Relaxed point defects in Zn2Al2Te5 (P21)

Each is one defect in a periodic cell, named by the atoms that it adds and removes. Nearby atoms may have rearranged, and its site needn't be the most stable one. Unless it was free, the lattice is the bulk crystal's, which may come from another functional.

Sb in place of one Te atom (Al12SbTe29Zn12, charge +1), relaxed in r2SCAN:
54
Lattice="-7.3903 -7.0262 -0.0012 3.6804 -7.0262 -10.6275 3.71 -7.0262 10.6287" pbc="T T T"
Zn 1.21 -10.766 -8.512
Te -1.245 -9.649 -8.504
Te -2.42 -13.244 -6.512
Al -2.459 -10.607 -6.389
Te 2.439 -9.723 -6.37
Zn 2.454 -7.021 -6.391
Al -1.326 -14.107 -4.285
Te 1.167 -13.162 -4.336
Te -1.312 -16.745 -4.194
Te -1.374 -9.717 -4.165
Al -1.285 -7.079 -4.215
Te 1.221 -6.218 -4.176
Zn 1.186 -3.527 -4.151
Zn 1.161 -10.46 -4.139
Zn -4.872 -7.236 -2.18
Zn 1.774 -14.255 -2.075
Te -2.472 -13.109 -2.146
Te -4.836 -9.833 -2.066
Te 2.591 -9.831 -2.064
Te -2.474 -6.084 -2.094
Zn 2.475 -7.195 -2.008
Te 5.771 -12.976 -1.871
Te -1.337 -16.642 -0.082
Te -1.31 -9.715 -0.148
Te -1.351 -2.836 -0.1
Al 1.129 -17.488 0.013
Al -1.244 -14.014 0.021
Al 1.169 -10.528 0.014
Al -1.182 -7.08 0.002
Al 1.172 -3.599 0.013
Te 1.26 -13.185 0.194
Te 1.291 -6.235 0.163
Al 6.208 -14.364 0.418
Zn -2.471 -10.635 2.047
Te -2.621 -13.252 2.074
Zn 4.935 -10.665 2.08
Te -4.964 -9.583 2.091
Te 2.47 -9.577 2.114
Te -2.603 -6.341 2.079
Te 4.714 -13.299 2.2
Zn -1.074 -14.048 4.001
Zn -1.153 -7.059 4.143
Te -1.235 -16.737 4.248
Te 1.425 -13.212 4.158
Al 1.307 -10.573 4.235
Te -1.209 -9.719 4.233
Al 1.277 -3.56 4.231
Te 1.344 -6.199 4.319
Te -2.246 -13.222 6.221
Zn -2.456 -10.539 6.443
Al 2.675 -7.089 6.418
Te 2.382 -9.707 6.479
Te -1.143 -9.659 8.55
Sb -2.741 -13.107 10.217

Sb in place of one Te atom (Al12SbTe29Zn12, atomic moments summing to 0.5 μB), relaxed in r2SCAN:
54
Lattice="-7.3903 -7.0262 -0.0012 3.6804 -7.0262 -10.6275 3.71 -7.0262 10.6287" pbc="T T T"
Zn 1.217 -10.674 -8.569
Te -2.37 -13.221 -6.484
Zn 2.492 -7.012 -6.476
Al -2.43 -10.577 -6.405
Te 2.449 -9.715 -6.387
Te 1.234 -13.219 -4.262
Al -1.258 -7.087 -4.258
Te 1.238 -6.2 -4.259
Te -1.342 -16.748 -4.205
Al -1.273 -14.108 -4.247
Zn 1.197 -10.528 -4.155
Te -1.335 -9.726 -4.178
Zn 1.178 -3.506 -4.173
Zn 2.482 -14.151 -2.053
Te -2.457 -13.123 -2.124
Te 4.97 -13.119 -2.052
Te -4.83 -9.825 -2.091
Te 2.559 -9.768 -2.071
Zn 2.455 -7.147 -2.056
Te -2.411 -6.081 -2.144
Zn -4.835 -7.208 -2.034
Te -1.28 -16.724 -0.121
Te -1.299 -9.709 -0.138
Te -1.327 -2.725 -0.136
Al -1.178 -14.084 -0.005
Al 1.176 -10.565 -0.001
Al -1.171 -7.066 -0.027
Sb -6.101 -6.159 -0.014
Al 1.155 -3.563 -0.023
Al 1.212 -17.55 0.054
Al 6.219 -14.147 0.091
Te 1.288 -13.205 0.114
Te 1.294 -6.202 0.13
Zn -2.457 -10.652 2.043
Zn 4.946 -10.667 2.047
Te -2.591 -6.272 2.032
Te 2.489 -16.57 2.147
Te -2.568 -13.272 2.063
Te 4.789 -13.288 2.103
Te -4.95 -9.597 2.074
Te 2.465 -9.596 2.101
Zn -1.208 -7.02 4.14
Te -1.232 -16.731 4.241
Zn -1.205 -14.029 4.161
Te 1.32 -13.224 4.173
Al 1.276 -10.581 4.219
Te -1.241 -9.713 4.242
Te 1.327 -6.211 4.191
Al 1.273 -3.567 4.205
Te -2.447 -13.236 6.416
Te 2.362 -9.715 6.446
Al 2.428 -7.071 6.429
Zn -2.491 -10.537 6.479
Te -1.136 -9.743 8.557

Sb in place of one Te atom (Al24SbTe59Zn24, charge -1), relaxed in r2SCAN:
108
Lattice="0 -14.0524 0 -11.0707 0 10.6263 -11.1003 0 -10.6299" pbc="T T T"
Zn -12.282 -14.032 -6.499
Zn -12.289 -7.043 -6.487
Te -9.748 -13.239 -6.449
Al -9.787 -10.592 -6.428
Te -12.308 -9.732 -6.368
Te -9.771 -6.214 -6.429
Al -9.809 -3.57 -6.41
Te -12.312 -2.683 -6.363
Te -13.55 -13.235 -4.259
Te -13.56 -6.208 -4.26
Te -6.171 -6.208 -4.255
Te -6.174 -13.236 -4.249
Te -16.114 -9.733 -4.178
Te -8.727 -9.735 -4.171
Al -16.068 -7.091 -4.21
Al -8.677 -7.096 -4.214
Te -16.113 -2.702 -4.183
Te -8.729 -2.695 -4.178
Al -16.063 -0.052 -4.204
Al -8.687 -0.047 -4.216
Zn -13.59 -10.545 -4.149
Zn -6.203 -10.542 -4.138
Zn -13.593 -3.51 -4.149
Zn -6.208 -3.51 -4.142
Te -17.265 -13.138 -2.112
Te -9.865 -13.123 -2.086
Te -2.476 -13.126 -2.082
Te -19.613 -9.767 -2.067
Te -12.218 -9.782 -2.061
Te -4.817 -9.78 -2.062
Zn -12.341 -7.159 -2.06
Zn -4.935 -7.158 -2.056
Te -17.253 -6.096 -2.096
Te -9.866 -6.1 -2.097
Te -2.471 -6.093 -2.098
Te -19.606 -2.761 -2.077
Te -12.218 -2.753 -2.062
Te -4.828 -2.754 -2.064
Zn -12.34 -0.127 -2.058
Zn -4.918 -0.124 -2.062
Zn -19.733 -7.168 -2.049
Zn -19.813 -0.109 -1.91
Te -16.071 -9.725 -0.109
Te -8.668 -9.714 -0.109
Te -1.265 -9.705 -0.094
Te -16.066 -2.682 -0.104
Te -8.672 -2.686 -0.112
Te -1.302 -2.687 -0.103
Al -20.976 -10.702 0.002
Al -13.6 -10.584 0.006
Al -6.195 -10.579 0.009
Al -15.964 -7.08 0.003
Al -8.57 -7.069 0.009
Al -1.184 -7.081 0.018
Al -13.601 -3.553 0.005
Al -6.202 -3.554 0.005
Al -21.005 -3.544 -0.02
Al -15.98 -0.027 -0.008
Al -8.573 -0.038 0.015
Al -1.077 -0.008 0.034
Te -13.498 -13.229 0.12
Te -6.105 -13.227 0.113
Te -20.894 -6.191 0.117
Te -13.495 -6.201 0.119
Te -6.101 -6.202 0.123
Sb -20.792 -13.293 0.296
Te -17.339 -13.291 2.085
Te -9.953 -13.29 2.079
Te -2.596 -13.307 2.075
Zn -17.265 -10.666 2.07
Zn -9.826 -10.67 2.072
Zn -2.428 -10.696 2.057
Te -19.703 -9.568 2.102
Te -12.303 -9.607 2.108
Te -4.911 -9.607 2.116
Te -17.338 -6.263 2.068
Te -9.948 -6.265 2.077
Te -2.573 -6.264 2.079
Zn -17.233 -3.641 2.071
Zn -9.824 -3.642 2.069
Zn -2.427 -3.645 2.064
Te -19.7 -2.585 2.104
Te -12.303 -2.585 2.109
Te -4.916 -2.591 2.115
Zn -15.966 -7.034 4.146
Zn -15.948 -14.038 4.154
Zn -8.596 -14.039 4.182
Te -13.426 -13.24 4.199
Te -6.063 -13.245 4.194
Al -13.492 -10.602 4.227
Al -6.105 -10.603 4.223
Zn -8.581 -7.033 4.166
Te -13.445 -6.216 4.189
Te -6.057 -6.218 4.193
Al -13.493 -3.571 4.23
Al -6.109 -3.574 4.228
Te -16 -9.726 4.262
Te -8.612 -9.725 4.27
Te -15.998 -2.686 4.264
Te -8.613 -2.69 4.264
Te -9.842 -13.246 6.4
Al -12.359 -7.097 6.417
Te -9.86 -6.207 6.376
Te -12.407 -2.697 6.448
Al -12.349 -0.043 6.441
Zn -9.883 -10.562 6.501
Te -12.409 -9.737 6.453
Zn -9.885 -3.516 6.493
